Relaxed surfaces of SrBa2MgTa2O9 (P63/mmc)

Miller indices refer to the conventional cell with roughly a = 5.8 Å, c = 14.4 Å. A slab's termination, or an adsorbate's site, needn't be the most stable one. Unless it was free, the lattice is the bulk crystal's, which may come from another functional.

A (10-14) slab (16 Ba, 8 Mg, 72 O, 8 Sr and 16 Ta atoms), relaxed in r2SCAN with the first 46 atoms held:
120
Lattice="5.8174 0 0 0 24.7217 0 0 0 27.5643" pbc="T T F"
O 1.446 23.364 11.813
O 4.371 23.364 11.813
Ba 0 10.209 12.136
Ta 2.909 16.373 12.113
O 2.909 6.35 12.232
Mg 2.909 0.041 12.323
Sr 0 6.221 12.323
O 2.909 10.315 12.302
Mg 2.909 12.402 12.323
O 2.909 14.488 12.344
Sr 0 18.582 12.323
O 2.909 18.454 12.414
Ta 2.909 8.43 12.533
Ba 0 14.594 12.51
O 1.446 1.439 12.833
O 4.371 1.439 12.833
Ta 0 2.643 13.086
Ba 2.909 21.201 13.109
O 0 21.322 13.264
O 1.591 16.593 13.736
O 4.227 16.593 13.736
O 1.318 4.104 13.828
O 4.5 4.104 13.828
O 1.462 8.273 13.753
O 4.355 8.273 13.753
O 1.446 12.423 13.811
O 4.371 12.423 13.811
O 2.909 24.096 14.3
Ta 2.909 18.053 14.478
Ba 0 24.218 14.455
O 1.462 19.257 14.731
O 4.355 19.257 14.731
Ta 0 12.266 15.032
O 0 2.243 15.15
Ba 2.909 6.102 15.054
Sr 2.909 2.114 15.241
O 0 6.208 15.22
Mg 0 8.295 15.241
Sr 2.909 14.475 15.241
Mg 0 20.656 15.241
O 0 10.381 15.262
O 0 14.347 15.333
Ba 2.909 10.488 15.428
Ta 0 4.324 15.451
O 1.462 22.054 15.751
O 4.355 22.054 15.751
O 2.845 0.088 7.802
O 1.488 20.573 8.053
O 4.28 20.605 8.072
O 4.071 12.276 8.427
O 2.869 7.884 8.579
Ta 2.908 1.654 8.758
O 4.456 2.683 8.842
Ba 5.803 7.936 8.767
Sr 2.847 22.475 8.811
O 1.4 2.728 8.905
O 0.1 14.385 9.143
Ta 5.797 20.46 9.087
O 0.301 10.58 9.197
Ba 2.816 14.308 9.365
O 5.79 18.455 9.389
Mg 5.805 4.059 9.475
Ta 5.613 12.435 9.499
O 0.024 22.513 9.5
Sr 2.787 10.361 9.624
Mg 5.808 16.503 9.623
Ba 2.893 18.942 9.587
O 1.386 5.642 9.826
O 4.384 5.633 9.811
Ta 2.889 6.759 10.08
Ba 0 0.456 10.277
O 2.932 0.926 10.463
O 1.591 12.455 10.582
O 4.274 16.37 10.782
O 4.231 8.263 10.921
O 1.464 16.433 10.869
O 1.281 20.594 10.873
O 4.52 20.613 10.874
O 1.551 8.228 10.958
O 4.591 12.421 11.048
O 5.804 3.565 11.419
Ba 2.901 3.623 11.548
Ta 5.815 22.109 11.534
Ba 0.007 17.074 16.016
Ta 2.911 23.309 16.03
O 2.922 17.132 16.145
O 4.135 8.276 16.516
O 4.495 12.434 16.643
O 1.358 12.468 16.606
O 1.628 0.102 16.691
O 4.206 0.083 16.69
O 1.445 4.263 16.695
O 4.452 4.326 16.782
O 1.317 8.242 16.982
O 5.794 19.77 17.102
Ba 2.909 20.24 17.287
Ta 0.02 13.937 17.484
O 1.522 15.054 17.738
O 4.342 15.064 17.753
Mg 2.918 4.194 17.941
Sr 0.122 10.336 17.94
Ba 0.015 1.754 17.977
Ta 3.113 8.261 18.065
Mg 2.921 16.638 18.089
O 2.884 22.905 18.064
O 2.936 2.241 18.176
Ba 0.093 6.389 18.199
O 2.809 6.311 18.421
O 2.608 10.117 18.368
Ta 2.929 0.237 18.478
O 1.509 17.969 18.659
O 4.27 18.013 18.723
Ba 2.923 12.76 18.797
Ta 0.001 19.043 18.806
Sr 0.061 22.943 18.753
O 0.039 12.812 18.986
O 4.655 8.42 19.137
O 1.421 0.123 19.511
O 4.446 0.091 19.492
O 0.063 20.608 19.763

A (11-20) slab (16 Ba, 8 Mg, 72 O, 8 Sr and 16 Ta atoms), relaxed in r2SCAN with the first 48 atoms held:
120
Lattice="10.076 0 0 0 14.32 0 0 0 27.4185" pbc="T T F"
Mg 5.038 0 12.255
O 6.727 1.226 12.255
Ba 1.679 1.423 12.255
Ta 8.397 2.129 12.255
Sr 5.038 3.58 12.255
O 9.918 3.58 12.255
Ta 8.397 5.031 12.255
Ba 1.679 5.737 12.255
O 6.727 5.934 12.255
Mg 5.038 7.16 12.255
O 3.349 8.386 12.255
Ba 8.397 8.583 12.255
Ta 1.679 9.289 12.255
O 0.158 10.74 12.255
Sr 5.038 10.74 12.255
Ta 1.679 12.191 12.255
Ba 8.397 12.897 12.255
O 3.349 13.094 12.255
O 7.636 3.58 13.573
O 2.44 10.74 13.573
O 4.194 1.226 13.717
O 9.232 1.226 13.701
O 4.194 5.934 13.717
O 9.232 5.934 13.701
O 0.844 8.386 13.701
O 5.882 8.386 13.717
O 0.844 13.094 13.701
O 5.882 13.094 13.717
O 2.598 3.58 13.846
O 7.478 10.74 13.846
Mg 0 0 15.164
O 1.689 1.226 15.164
Ba 6.717 1.423 15.164
Ta 3.359 2.129 15.164
Sr 0 3.58 15.164
O 4.88 3.58 15.164
Ta 3.359 5.031 15.164
Ba 6.717 5.737 15.164
O 1.689 5.934 15.164
Mg 0 7.16 15.164
O 8.387 8.386 15.164
Ba 3.359 8.583 15.164
Ta 6.717 9.289 15.164
Sr 0 10.74 15.164
O 5.196 10.74 15.164
Ta 6.717 12.191 15.164
Ba 3.359 12.897 15.164
O 8.387 13.094 15.164
O 4.116 1.063 8.071
O 4.116 6.097 8.071
O 5.96 8.223 8.071
O 5.96 13.257 8.071
O 2.341 3.58 8.218
O 7.735 10.74 8.218
Ta 3.225 2.121 9.244
Ta 3.225 5.039 9.244
Ta 6.851 9.281 9.244
Ta 6.851 12.199 9.244
Ba 6.441 1.289 9.344
Ba 6.441 5.871 9.344
Ba 3.635 8.449 9.344
Ba 3.635 13.031 9.344
O 1.532 1.163 9.369
O 4.725 3.58 9.41
O 1.532 5.997 9.369
O 8.544 8.323 9.369
O 5.351 10.74 9.41
O 8.544 13.157 9.369
Mg 0 0 9.643
Mg 0 7.16 9.643
Sr 0.269 3.58 9.715
Sr 9.807 10.74 9.715
O 9.197 1.307 10.741
O 9.197 5.853 10.741
O 0.879 8.467 10.741
O 0.879 13.013 10.741
O 4.09 1.218 10.798
O 2.434 3.58 10.8
O 4.09 5.942 10.798
O 5.986 8.378 10.798
O 7.642 10.74 10.8
O 5.986 13.102 10.798
O 7.633 3.58 10.919
O 2.443 10.74 10.919
O 2.595 3.58 16.499
O 7.481 10.74 16.499
O 9.128 1.218 16.621
O 7.472 3.58 16.618
O 9.128 5.942 16.621
O 0.948 8.378 16.621
O 2.604 10.74 16.618
O 0.948 13.102 16.621
O 4.159 1.307 16.677
O 4.159 5.853 16.677
O 5.917 8.467 16.677
O 5.917 13.013 16.677
Sr 5.307 3.58 17.703
Sr 4.769 10.74 17.703
Mg 5.038 0 17.775
Mg 5.038 7.16 17.775
O 6.57 1.163 18.05
O 9.763 3.58 18.008
O 6.57 5.997 18.05
O 3.506 8.323 18.05
O 0.313 10.74 18.008
O 3.506 13.157 18.05
Ba 1.403 1.289 18.074
Ba 1.403 5.871 18.074
Ba 8.673 8.449 18.074
Ba 8.673 13.031 18.074
Ta 8.263 2.121 18.174
Ta 8.263 5.039 18.174
Ta 1.813 9.281 18.174
Ta 1.813 12.199 18.174
O 7.379 3.58 19.2
O 2.697 10.74 19.2
O 9.154 1.063 19.347
O 9.154 6.097 19.347
O 0.922 8.223 19.347
O 0.922 13.257 19.347

A (10-11) slab (12 Ba, 6 Mg, 54 O, 6 Sr and 12 Ta atoms), relaxed in r2SCAN with the first 35 atoms held:
90
Lattice="5.8174 0 0 2.9087 15.1804 0 0 0 30.8103" pbc="T T F"
O 2.909 5.678 12.652
Ba 5.817 5.867 12.709
Mg 2.909 11.836 13.029
Ba 2.909 2.626 13.349
O 5.817 2.814 13.405
Ba 5.817 9.937 14.141
Sr 5.817 0.033 14.217
O 2.909 10.12 14.215
O 4.371 12.713 14.232
O 7.264 12.713 14.232
O 1.591 7.597 14.291
O 4.227 7.597 14.291
O 5.817 15.161 14.366
Ta 2.909 5.976 14.528
O 1.462 4.847 15.015
O 4.355 4.847 15.015
Ta 5.817 13.288 15.32
Mg 5.817 3.41 15.405
Ta 2.909 8.713 15.491
O 1.462 1.974 15.795
O 4.355 1.974 15.795
Ta 2.909 0.844 16.283
O 2.909 6.84 16.445
O 4.5 14.404 16.519
O 7.135 14.404 16.519
Sr 5.817 6.787 16.593
O 4.355 9.288 16.578
O 7.28 9.288 16.578
O 5.817 11.881 16.595
Ba 2.909 12.064 16.669
O 5.817 4.006 17.405
Ba 2.909 4.195 17.461
Mg 5.817 10.164 17.781
Ba 5.817 0.954 18.101
O 2.909 1.142 18.158
O 5.817 7.369 7.857
Ba 2.909 7.646 8.106
Ba 2.909 11.848 9.529
O 4.436 9.159 9.625
O 7.199 9.159 9.625
O 5.817 11.708 9.586
O 4.362 14.359 9.633
O 7.273 14.359 9.633
O 5.817 1.648 9.72
Ta 5.817 7.486 9.691
Sr 2.909 1.276 9.85
O 1.521 6.429 10.132
O 4.296 6.429 10.132
Ta 2.909 14.992 10.599
Ta 5.817 10.25 10.696
Mg 2.909 5.083 10.774
O 1.503 3.68 11.123
O 4.314 3.68 11.123
Ta 5.817 2.594 11.463
O 5.817 8.33 11.707
Sr 2.909 8.545 11.707
Ba 5.817 13.54 11.762
O 1.337 0.926 11.861
O 4.481 0.926 11.861
O 4.381 10.855 11.887
O 7.253 10.855 11.887
O 2.909 13.529 11.911
Ba 2.909 8.298 18.708
Sr 5.817 13.575 18.751
O 1.324 5.981 19.131
O 4.493 5.981 19.131
O 4.348 11.086 19.073
O 7.287 11.086 19.073
O 5.817 8.513 19.201
O 2.909 13.577 19.189
Ta 5.817 4.258 19.326
O 1.519 3.226 19.776
O 4.298 3.226 19.776
Mg 2.909 1.716 20
Ta 2.909 11.807 20.123
Ta 5.817 6.994 20.402
O 1.505 0.401 20.704
O 4.312 0.401 20.704
Sr 2.909 5.175 20.917
O 5.817 5.152 21.18
Ba 5.817 10.521 21.197
Ta 2.909 14.528 21.193
O 4.275 12.841 21.294
O 7.36 12.841 21.294
O 4.377 7.573 21.535
O 7.257 7.573 21.535
O 2.909 10.339 21.459
Mg 2.909 8.574 22.022
Ba 5.817 14.414 22.69
O 2.909 14.712 23.014

A (10-10) slab (12 Ba, 6 Mg, 54 O, 6 Sr and 12 Ta atoms), relaxed in r2SCAN with the first 54 atoms held:
90
Lattice="5.8174 0 0 0 14.32 0 0 0 32.5933" pbc="T T F"
O 1.446 1.226 12.103
O 4.371 1.226 12.103
O 1.446 5.934 12.103
O 4.371 5.934 12.103
Ta 0 2.129 12.938
Ta 0 5.031 12.938
O 2.909 8.386 12.947
Ba 0 8.583 12.938
Ba 0 12.897 12.938
O 2.909 13.094 12.947
O 1.318 3.58 13.699
O 4.5 3.58 13.699
O 1.591 10.74 13.856
O 4.227 10.74 13.856
O 0 1.226 14.608
Ba 2.909 1.423 14.617
Ba 2.909 5.737 14.617
O 0 5.934 14.608
Ta 2.909 9.289 14.617
Ta 2.909 12.191 14.617
O 1.462 8.386 15.452
O 4.355 8.386 15.452
O 1.462 13.094 15.452
O 4.355 13.094 15.452
O 2.909 10.74 16.139
Mg 0 0 16.297
Sr 0 3.58 16.297
Mg 0 7.16 16.297
Sr 0 10.74 16.297
O 2.909 3.58 16.454
O 1.462 1.226 17.141
O 4.355 1.226 17.141
O 1.462 5.934 17.141
O 4.355 5.934 17.141
Ta 2.909 2.129 17.976
Ta 2.909 5.031 17.976
O 0 8.386 17.985
Ba 2.909 8.583 17.976
Ba 2.909 12.897 17.976
O 0 13.094 17.985
O 1.591 3.58 18.737
O 4.227 3.58 18.737
O 1.318 10.74 18.894
O 4.5 10.74 18.894
O 2.909 1.226 19.646
O 2.909 5.934 19.646
Ba 0 1.423 19.655
Ba 0 5.737 19.655
Ta 0 9.289 19.655
Ta 0 12.191 19.655
O 1.446 8.386 20.49
O 4.371 8.386 20.49
O 1.446 13.094 20.49
O 4.371 13.094 20.49
O 0 8.431 7.902
O 0 13.049 7.902
Ba 2.909 8.718 8.076
Ba 2.909 12.762 8.076
O 1.39 10.74 8.878
O 4.428 10.74 8.878
Ta 0 9.244 9.555
Ta 0 12.236 9.555
O 1.514 8.373 10.362
O 4.303 8.373 10.362
O 1.514 13.107 10.362
O 4.303 13.107 10.362
O 0 10.74 11.102
Sr 2.909 10.74 11.249
Mg 2.909 7.23 11.394
Mg 2.909 14.25 11.394
O 0 3.58 11.515
Sr 2.909 3.58 11.706
Sr 2.909 10.74 20.887
O 0 10.74 21.079
Mg 2.909 0.07 21.2
Mg 2.909 7.09 21.2
Sr 2.909 3.58 21.345
O 0 3.58 21.492
O 1.514 1.213 22.231
O 4.303 1.213 22.231
O 1.514 5.947 22.231
O 4.303 5.947 22.231
Ta 0 2.084 23.038
Ta 0 5.076 23.038
O 1.39 3.58 23.715
O 4.428 3.58 23.715
Ba 2.909 1.558 24.517
Ba 2.909 5.602 24.517
O 0 1.271 24.691
O 0 5.889 24.691

A (21-30) slab (24 Ba, 12 Mg, 108 O, 12 Sr and 24 Ta atoms), relaxed in r2SCAN with the first 86 atoms held:
180
Lattice="14.32 0 0 0 15.3913 0 0 0 29.7463" pbc="T T F"
O 10.74 8.898 12.136
O 1.226 7.149 12.325
O 5.934 7.149 12.325
O 1.226 14.832 12.336
O 5.934 14.832 12.336
O 8.386 5.491 12.645
O 13.094 5.491 12.645
Ta 2.129 13.193 12.652
Ta 5.031 13.193 12.652
Ba 8.583 13.193 12.652
Ba 12.897 13.193 12.652
O 10.74 3.899 12.82
O 3.58 11.698 12.939
O 10.74 11.389 12.999
O 3.58 3.796 13.118
O 1.226 2.205 13.293
O 5.934 2.205 13.293
Ba 1.423 9.894 13.286
Ba 5.737 9.894 13.286
Ta 9.289 9.894 13.286
Ta 12.191 9.894 13.286
O 8.386 0.547 13.613
O 13.094 0.547 13.613
O 8.386 8.255 13.602
O 13.094 8.255 13.602
O 3.58 14.189 13.802
Mg 0 6.596 13.921
Sr 3.58 6.596 13.921
Mg 7.16 6.596 13.921
Sr 10.74 6.596 13.921
O 10.74 14.395 14.04
O 1.226 4.938 14.24
O 5.934 4.938 14.24
O 1.226 12.646 14.23
O 5.934 12.646 14.23
O 8.386 10.988 14.549
O 13.094 10.988 14.549
Ta 2.129 3.298 14.556
Ta 5.031 3.298 14.556
Ba 8.583 3.298 14.556
Ba 12.897 3.298 14.556
O 10.74 9.396 14.724
O 3.58 1.804 14.843
O 10.74 1.494 14.903
O 3.58 9.293 15.022
Ba 1.423 0 15.191
Ba 5.737 0 15.191
Ta 9.289 0 15.191
Ta 12.191 0 15.191
O 1.226 7.702 15.198
O 5.934 7.702 15.198
O 8.386 6.044 15.517
O 13.094 6.044 15.517
O 8.386 13.751 15.506
O 13.094 13.751 15.506
O 3.58 4.294 15.706
Mg 0 12.093 15.825
Sr 3.58 12.093 15.825
Mg 7.16 12.093 15.825
Sr 10.74 12.093 15.825
O 10.74 4.501 15.944
O 1.226 2.752 16.134
O 5.934 2.752 16.134
O 1.226 10.435 16.144
O 5.934 10.435 16.144
O 8.386 1.093 16.453
O 13.094 1.093 16.453
Ta 2.129 8.795 16.46
Ta 5.031 8.795 16.46
Ba 8.583 8.795 16.46
Ba 12.897 8.795 16.46
O 10.74 14.893 16.628
O 3.58 7.301 16.748
O 10.74 6.991 16.807
O 3.58 14.79 16.926
Ba 1.423 5.497 17.095
Ba 5.737 5.497 17.095
Ta 9.289 5.497 17.095
Ta 12.191 5.497 17.095
O 1.226 13.199 17.102
O 5.934 13.199 17.102
O 8.386 3.857 17.41
O 13.094 3.857 17.41
O 8.386 11.54 17.421
O 13.094 11.54 17.421
O 3.58 9.791 17.61
O 8.295 15.069 8.054
O 13.185 15.069 8.054
O 10.74 13.26 8.525
Ba 8.725 2.03 8.931
Ba 12.755 2.03 8.931
O 10.74 0.378 9.292
Ta 9.215 14.224 9.366
Ta 12.265 14.224 9.366
O 3.58 8.453 9.455
O 1.06 6.656 9.665
O 6.1 6.656 9.665
O 8.344 4.815 9.849
O 13.136 4.815 9.849
O 8.394 12.525 9.824
O 13.086 12.525 9.824
O 10.74 3.203 10.328
O 1.097 9.43 10.423
O 6.063 9.43 10.423
Mg 7.165 11.1 10.385
Mg 14.315 11.1 10.385
Sr 10.74 11.445 10.376
Sr 3.58 10.863 10.522
Ta 2.119 7.787 10.63
Ta 5.041 7.787 10.63
O 8.475 0.001 10.795
O 13.005 0.001 10.795
Ba 8.433 7.512 10.781
Ba 13.047 7.512 10.781
O 10.74 5.837 11.095
O 3.58 6.333 11.063
O 10.74 13.751 11.065
O 3.58 13.724 11.323
Ta 9.292 4.336 11.356
Ta 12.188 4.336 11.356
Ba 1.302 4.671 11.39
Ba 5.858 4.671 11.39
O 1.295 12.008 11.443
O 5.865 12.008 11.443
O 8.205 2.745 11.638
O 13.275 2.745 11.638
O 8.472 10.397 11.641
O 13.008 10.397 11.641
Sr 10.74 0.811 11.88
O 3.58 8.847 11.987
Mg 7.284 0.983 12.107
Mg 14.196 0.983 12.107
Sr 3.58 0.811 12.421
Sr 10.74 2.487 17.325
Mg 0.124 2.315 17.64
Mg 7.036 2.315 17.64
O 10.74 9.842 17.759
Sr 3.58 2.487 17.867
O 1.045 0.553 18.109
O 6.115 0.553 18.109
O 1.312 8.293 18.105
O 5.848 8.293 18.105
O 8.455 6.682 18.304
O 13.025 6.682 18.304
O 10.74 4.966 18.423
Ba 8.462 14.018 18.356
Ba 13.018 14.018 18.356
Ta 2.132 14.354 18.391
Ta 5.028 14.354 18.391
O 3.58 4.938 18.681
O 10.74 12.357 18.683
O 3.58 12.852 18.652
O 1.315 3.297 18.952
O 5.845 3.297 18.952
Ba 1.273 11.178 18.965
Ba 5.887 11.178 18.965
Ta 9.279 10.902 19.116
Ta 12.201 10.902 19.116
Sr 10.74 7.827 19.224
O 8.257 9.259 19.323
O 13.223 9.259 19.323
O 3.58 0.095 19.419
Sr 3.58 7.245 19.37
Mg 0.005 7.589 19.361
Mg 7.155 7.589 19.361
O 1.234 6.164 19.922
O 5.926 6.164 19.922
O 1.184 13.875 19.898
O 5.976 13.875 19.898
O 8.22 12.033 20.082
O 13.26 12.033 20.082
O 10.74 10.237 20.291
Ta 2.055 4.465 20.38
Ta 5.105 4.465 20.38
O 3.58 2.92 20.454
Ba 1.565 1.268 20.816
Ba 5.595 1.268 20.816
O 3.58 5.43 21.221
O 1.135 3.62 21.692
O 6.025 3.62 21.692
